Relaxed point defects in CuSnGaSeS3 (P1)

Each is one defect in a periodic cell, named by the atoms that it adds and removes. Nearby atoms may have rearranged, and its site needn't be the most stable one. Unless it was free, the lattice is the bulk crystal's, which may come from another functional.

P in place of one S atom (Cu7Ga7PS20Se7Sn7, charge +1), loosely relaxed in r2SCAN:
49
Lattice="2.7781 8.2533 5.3153 8.273 -2.6962 -5.369 0.1135 5.4336 -10.5812" pbc="T T T"
Ga 8.367 5.486 -13.235
S 6.973 4.176 -11.959
S 9.832 6.755 -11.973
Cu 5.435 5.302 -10.763
Sn 8.511 8.361 -10.723
Sn 8.394 2.768 -10.573
Se 6.422 7.285 -9.483
P 4.956 9.142 -9.548
S 9.834 9.721 -9.23
Se 6.999 1.251 -9.095
S 4.305 4.246 -9.102
Se 1.513 6.621 -9.053
Ga 5.607 2.795 -7.868
Ga 5.387 8.452 -7.391
S 9.636 6.981 -6.769
S 4.178 1.446 -6.687
S 7.052 4.127 -6.683
S 4.178 12.281 -6.667
S 1.494 4.054 -6.64
S 4.15 6.829 -6.52
S 7.063 9.646 -6.525
Cu 8.282 2.703 -5.359
Sn 5.588 0.026 -5.308
Cu 2.774 2.669 -5.341
Cu 8.377 8.223 -5.309
Cu 2.888 13.626 -5.298
Sn 5.664 5.44 -5.171
Cu 2.824 8.159 -5.2
Sn 5.648 11.093 -5.133
S 1.433 1.376 -3.987
S 6.991 1.466 -3.924
Se 9.778 4.02 -3.913
S 7.062 6.98 -3.91
Se 4.205 3.89 -3.775
S 1.51 6.886 -3.81
Se 4.257 9.485 -3.732
Ga 2.642 -0.099 -2.729
Ga 8.468 5.646 -2.703
Ga 2.797 5.436 -2.58
Ga 2.824 11.014 -2.547
S 7.024 4.285 -1.589
S 4.068 1.195 -1.534
S 4.259 6.779 -1.429
S 9.84 6.923 -1.403
S 1.39 4.136 -1.324
Cu 5.623 5.432 -0.183
Sn 2.829 8.227 -0.085
Sn 2.795 2.633 -0.034
Se 6.95 6.692 1.417

P in place of one S atom (Cu7Ga7PS20Se7Sn7, atomic moments summing to 0.6 μB), loosely relaxed in r2SCAN:
49
Lattice="2.7781 8.2533 5.3153 8.273 -2.6962 -5.369 0.1135 5.4336 -10.5812" pbc="T T T"
Ga 8.387 5.494 -13.255
S 6.98 4.17 -12.026
S 9.829 6.805 -12.025
Cu 5.589 5.42 -10.675
Sn 8.393 2.76 -10.636
Sn 8.417 8.215 -10.612
Cu 11.067 10.943 -10.609
S 4.298 4.151 -9.261
Se 7 1.223 -9.167
Se 7.019 6.675 -9.154
S 9.771 9.662 -9.193
Se 1.53 6.643 -9.12
Ga 5.583 2.774 -7.973
Ga 5.635 8.223 -7.915
S 4.17 1.457 -6.733
S 1.504 4.065 -6.713
S 7.019 4.077 -6.721
S 4.208 6.905 -6.687
S 9.705 6.953 -6.732
S 7.039 9.537 -6.685
P 4.115 12.489 -6.621
Cu 2.807 2.727 -5.393
Cu 8.309 2.722 -5.391
Cu 8.335 8.196 -5.363
Sn 5.55 0.057 -5.316
Sn 5.627 5.493 -5.305
Cu 2.85 8.162 -5.314
Sn 5.612 10.986 -5.315
S 1.508 1.461 -3.993
S 7.005 1.469 -3.962
Se 9.755 4.019 -3.858
S 1.53 6.898 -3.905
S 7.04 6.934 -3.945
Se 4.224 3.964 -3.834
Se 4.275 9.426 -3.782
Ga 2.71 0.017 -2.661
Ga 2.814 5.506 -2.618
Ga 8.312 5.547 -2.643
Ga 2.858 10.966 -2.595
S 4.192 1.32 -1.435
S 1.402 4.174 -1.384
S 6.904 4.205 -1.422
S 4.248 6.804 -1.384
S 9.717 6.889 -1.414
Cu 5.528 5.445 -0.053
Sn 2.824 2.749 -0.023
Sn 2.864 8.255 0.01
S 4.228 4.179 1.369
Se 6.949 6.752 1.456

P in place of one S atom (Cu7Ga7PS20Se7Sn7, charge -1), relaxed in r2SCAN:
49
Lattice="2.7781 8.2533 5.3153 8.273 -2.6962 -5.369 0.1135 5.4336 -10.5812" pbc="T T T"
Ga 8.394 5.509 -13.25
S 6.975 4.187 -12.014
S 9.821 6.818 -12.011
Cu 5.561 5.417 -10.671
Sn 8.392 2.767 -10.641
Sn 8.443 8.248 -10.591
Se 7.004 1.233 -9.156
S 4.3 4.155 -9.233
Se 6.999 6.723 -9.159
S 9.826 9.692 -9.213
Se 1.498 6.665 -9.122
Ga 5.574 2.779 -7.967
Ga 5.64 8.275 -7.894
P 4.045 12.279 -6.791
S 4.177 1.452 -6.723
S 1.504 4.058 -6.698
S 7.018 4.078 -6.725
S 4.21 6.928 -6.684
S 9.716 6.962 -6.727
S 7.052 9.549 -6.646
Cu 2.801 2.706 -5.378
Cu 8.294 2.708 -5.405
Sn 5.57 11.065 -5.351
Cu 2.894 13.57 -5.351
Sn 5.562 0.025 -5.32
Sn 5.628 5.506 -5.316
Cu 2.857 8.184 -5.305
Cu 8.342 8.188 -5.347
S 1.52 1.435 -3.973
S 7 1.467 -3.969
Se 9.696 4.033 -3.905
S 1.541 6.895 -3.907
S 7.034 6.936 -3.933
Se 4.224 3.976 -3.842
Se 4.297 9.447 -3.78
Ga 2.657 -0.039 -2.564
Ga 2.814 5.503 -2.605
Ga 8.318 5.553 -2.632
Ga 2.864 10.968 -2.608
S 4.188 1.331 -1.451
S 1.414 4.162 -1.38
S 6.91 4.209 -1.411
S 4.247 6.8 -1.376
S 9.745 6.863 -1.408
Sn 2.835 2.729 -0.003
Cu 5.53 5.445 -0.037
Sn 2.869 8.257 0.022
S 4.211 4.193 1.373
Se 6.947 6.769 1.459
